Relaxed crystal structures

RaCeN2 (P63/mmc), relaxed in r2SCAN:
{"group": "P6_3/mmc", "cell": {"a": 3.712, "c": 12.921}, "sites": [["Ra", "2c", "1/3", "2/3", 0.25], ["Ce", "2a", 0, 0, 0], ["N", "4f", "1/3", "2/3", 0.5934]]}

RaTiN2 (P4/nmm), relaxed in r2SCAN:
{"group": "P4/nmm", "origin": 2, "cell": {"a": 4.023, "c": 8.335}, "sites": [["Ra", "2c", 0.25, 0.25, 0.8293], ["Ti", "2c", 0.25, 0.25, 0.4247], ["N", "2b", 0.75, 0.25, 0.5], ["N", "2c", 0.25, 0.25, 0.2077]]}

RaTa2N4 (I4/mmm), relaxed in r2SCAN:
{"group": "I4/mmm", "cell": {"a": 3.88, "c": 16.348}, "sites": [["Ra", "2a", 0, 0, 0], ["Ta", "4e", 0, 0, 0.2987], ["N", "4d", 0, 0.5, 0.25], ["N", "4e", 0, 0, 0.4082]]}

RaV2N4 (I4/mmm), relaxed in r2SCAN:
{"group": "I4/mmm", "cell": {"a": 3.715, "c": 15}, "sites": [["Ra", "2a", 0, 0, 0], ["V", "4e", 0, 0, 0.2947], ["N", "4d", 0, 0.5, 0.25], ["N", "4e", 0, 0, 0.4036]]}

RaUV2N6 (P4/mmm), relaxed in r2SCAN:
{"group": "P4/mmm", "cell": {"a": 3.717, "c": 10.143}, "sites": [["Ra", "1a", 0, 0, 0], ["U", "1b", 0, 0, 0.5], ["V", "2h", 0.5, 0.5, 0.3016], ["N", "2h", 0.5, 0.5, 0.1408], ["N", "4i", 0, 0.5, 0.3702]]}

RaTa2N4 (Amm2), relaxed in r2SCAN:
{"group": "Amm2", "cell": {"a": 3.986, "b": 3.928, "c": 16.282}, "sites": [["Ra", "2b", 0.5, 0, 0.72], ["Ta", "2a", 0, 0, 0.0382], ["Ta", "2b", 0.5, 0, 0.4459], ["N", "2b", 0.5, 0, -0.0055], ["N", "2a", 0, 0, 0.4925], ["N", "2a", 0, 0, 0.1486], ["N", "2b", 0.5, 0, 0.3371]]}

RaMg2N2 (I4/mcm), relaxed in r2SCAN:
{"group": "I4/mcm", "cell": {"a": 6.851, "c": 8.288}, "sites": [["Ra", "4a", 0, 0, 0.25], ["Mg", "8h", 0.3708, 0.8708, 0], ["N", "8h", 0.1669, 0.6669, 0]]}

RaNbVN4 (I4mm), relaxed in r2SCAN:
{"group": "I4mm", "cell": {"a": 3.803, "c": 15.631}, "sites": [["Ra", "2a", 0, 0, 0.99], ["V", "2a", 0, 0, 0.29], ["Nb", "2a", 0, 0, 0.6958], ["N", "4b", 0, 0.5, 0.248], ["N", "2a", 0, 0, 0.3934], ["N", "2a", 0, 0, 0.5805]]}
